Relaxed point defects in SnCd30Se21S11 (Cm)

Each is one defect in a periodic cell, named by the atoms that it adds and removes. Nearby atoms may have rearranged, and its site needn't be the most stable one. Unless it was free, the lattice is the bulk crystal's, which may come from another functional.

One interstitial Ag atom (AgCd30S11Se21Sn, net moment 0.7 μB), relaxed in r2SCAN+rVV10 with the lattice free:
64
Lattice="-8.5097 -8.5194 0.0006 8.5097 -8.5194 -0.0006 -0.0113 0 12.0406" pbc="T T T"
Se -2.121 -12.769 1.514
Se 2.168 -12.81 1.506
Se -2.177 -8.519 1.5
Se 2.135 -8.519 1.469
Se 6.385 -8.519 1.532
Se -2.121 -4.268 1.514
Se 2.168 -4.227 1.506
Se -6.333 -8.519 1.582
Cd 2.136 -10.649 3.011
Cd 2.136 -6.388 3.011
Cd -2.019 -14.857 3.101
Cd 2.153 -14.875 3.137
Cd -2.187 -10.605 3.054
Cd -2.187 -6.432 3.054
Cd -2.019 -2.18 3.101
Cd 2.153 -2.162 3.137
Se -0.003 -10.673 4.549
Se 4.288 -10.678 4.541
Se -0.003 -6.364 4.549
Se 4.288 -6.359 4.541
S 0.05 -14.916 4.558
S -4.254 -10.625 4.56
S -4.254 -6.412 4.56
S 0.05 -2.121 4.558
Cd 0.018 -12.842 6.04
Cd -4.235 -12.696 6.039
Cd -8.414 -8.519 5.954
Cd -4.219 -8.519 5.995
Cd 4.204 -8.519 6.049
Cd -4.235 -4.341 6.039
Cd 0.018 -4.195 6.04
Cd 0.005 -8.519 6.073
S -2.104 -12.75 7.442
S 2.142 -12.791 7.44
S -6.343 -8.519 7.424
S -2.13 -8.519 7.448
S -2.104 -4.287 7.442
S 2.142 -4.246 7.44
S 2.121 -8.519 7.49
Se 6.439 -8.519 7.464
Cd -6.277 -10.642 8.839
Cd -6.277 -6.395 8.839
Cd -2.144 -14.823 8.892
Cd 2.139 -10.67 8.862
Cd -2.141 -10.632 8.881
Cd -2.141 -6.405 8.881
Cd 2.139 -6.367 8.862
Cd -2.144 -2.214 8.892
Se 0.049 -14.846 10.426
Se 4.257 -10.665 10.443
Se -4.235 -10.62 10.43
Se 0.012 -10.635 10.419
Se -4.235 -6.417 10.43
Se 0.012 -6.402 10.419
Se 4.257 -6.372 10.443
Se 0.049 -2.191 10.426
Cd 4.228 -8.519 11.949
Cd -4.241 -12.723 11.953
Cd 0.011 -12.697 12.039
Sn -8.448 -8.519 12.014
Ag -4.288 -8.519 11.982
Cd -0.073 -8.519 12.015
Cd -4.241 -4.314 11.953
Cd 0.011 -4.34 12.039
